Relaxed structures from a DFT study of these cases:
- solid Ti(C7H13BN)Cl3; molecular crystal, 2 formula units per primitive cell
- gaseous Ti(C7H13BN)Cl3; 2 formula units per primitive cell

They can include metastable forms, forms that only their symmetry keeps from distorting, and reference structures, such as a clean host or a free molecule. Many lattices were held, and may come from another functional.

The crystal (Ti(C7H13BN)Cl3), relaxed in rev-vdW-DF2 with the lattice free:
{"group": "P2_1", "cell": {"a": 6.632, "b": 12.377, "c": 7.579, "beta": 105.97}, "sites": [["B", "2a", 0.1486, 0.7732, 0.3637], ["C", "2a", 0.0097, 0.1845, 0.9757], ["C", "2a", 0.0876, 0.8954, 0.3507], ["C", "2a", 0.1007, 0.6804, 0.2249], ["C", "2a", 0.1225, 0.4698, 0.2487], ["C", "2a", 0.1682, 0.5818, 0.3221], ["C", "2a", 0.286, 0.6072, 0.5021], ["C", "2a", 0.3637, 0.7656, 0.7126], ["Cl", "2a", 0.2328, 0.1801, 0.4382], ["Cl", "2a", 0.4719, 0.0605, 0.871], ["Cl", "2a", 0.4965, 0.8451, 0.1929], ["H", "2a", 0.0079, 0.2668, 0.0303], ["H", "2a", 0.0426, 0.9507, 0.7598], ["H", "2a", 0.0591, 0.6292, 0.9423], ["H", "2a", 0.0661, 0.4056, 0.621], ["H", "2a", 0.0707, 0.9279, 0.2119], ["H", "2a", 0.1419, 0.4621, 0.1095], ["H", "2a", 0.1755, 0.1606, 0.0004], ["H", "2a", 0.2003, 0.9475, 0.448], ["H", "2a", 0.2223, 0.4093, 0.338], ["H", "2a", 0.2402, 0.7637, 0.7845], ["H", "2a", 0.3609, 0.5529, 0.6143], ["H", "2a", 0.4109, 0.8499, 0.702], ["H", "2a", 0.4994, 0.7192, 0.7922], ["N", "2a", 0.2812, 0.7194, 0.5292], ["Ti", "2a", 0.4748, 0.6843, 0.3267]]}

A free molecule (1 B, 7 C, 3 Cl, 13 H, 1 N and 1 Ti atoms), relaxed in rev-vdW-DF2:
26
pbc="F F F"
H 2.223 -0.757 2.344
H 2.995 -0.787 0.75
H 2.04 -2.178 1.297
H 1.809 2.645 0.036
H 1.319 2.268 -1.63
H 2.583 1.304 -0.831
H -1.444 3.154 0.036
H -2.55 2.163 -0.949
H -1 2.721 -1.629
H -1.137 -1.869 2.624
H -0.245 -2.892 1.458
H -1.953 -2.478 1.144
H -2.567 -0.137 0.458
Cl -0.432 0.426 -3.281
Cl 1.298 -2.247 -1.68
Cl -2.238 -2.176 -1.706
B 0.81 -0.4 0.689
C 2.084 -1.077 1.295
C 1.624 1.817 -0.673
C -1.491 2.351 -0.719
C -1.006 -2.108 1.557
C 0.593 0.878 -0.121
C -0.816 1.128 -0.183
C -1.497 0.017 0.342
N -0.568 -0.914 0.835
Ti -0.436 -0.852 -1.464
